Relaxed surfaces of ZnBeS2 (P-4m2)

Miller indices refer to the conventional cell with roughly a = 3.6 Å, c = 5.1 Å. A slab's termination, or an adsorbate's site, needn't be the most stable one. Unless it was free, the lattice is the bulk crystal's, which may come from another functional.

A (112) slab (7 Be, 14 S and 7 Zn atoms), relaxed in r2SCAN:
28
Lattice="5.1033 0 0 0 7.2781 0 0 0 25.0535" pbc="T T F"
S 3.956 1.758 6.882
S 3.715 5.663 7.07
Zn 4.824 3.75 7.427
Be 4.821 0.035 7.51
Zn 2.631 1.909 8.775
Be 2.596 5.551 8.847
S 1.325 7.272 8.797
S 1.347 3.827 8.998
S 3.881 5.48 10.601
Zn 0.044 0.133 10.73
Be 0.055 3.752 10.724
S 3.86 2.044 10.785
S 1.332 3.69 12.429
Be 2.606 1.971 12.527
Zn 2.616 5.61 12.527
S 1.332 0.253 12.625
Be 0.055 0.19 14.33
S 3.86 1.898 14.268
Zn 0.044 3.809 14.323
S 3.881 5.741 14.452
S 1.347 0.115 16.055
Be 2.596 5.669 16.206
Zn 2.631 2.034 16.278
S 1.325 3.949 16.256
Be 4.821 3.907 17.544
Zn 4.824 0.192 17.626
S 3.715 5.557 17.984
S 3.956 2.184 18.171

A (100) slab (4 Be, 8 S and 4 Zn atoms), relaxed in r2SCAN with the first 8 atoms held:
16
Lattice="3.6086 0 0 0 5.1891 0 0 0 26.57" pbc="T T F"
Zn 0 0 10.579
S 1.804 1.438 10.579
Be 1.804 2.595 12.383
S 0 3.751 12.383
Zn 0 0 14.187
S 1.804 1.438 14.187
Be 1.804 2.595 15.991
S 0 3.751 15.991
S 1.804 1.535 6.921
Zn 0 0.325 7.364
Be 1.804 2.583 8.727
S 0 3.745 8.753
S 1.804 1.397 17.76
Zn 0 5.132 17.898
Be 1.804 2.877 19.187
S 0 3.723 19.736
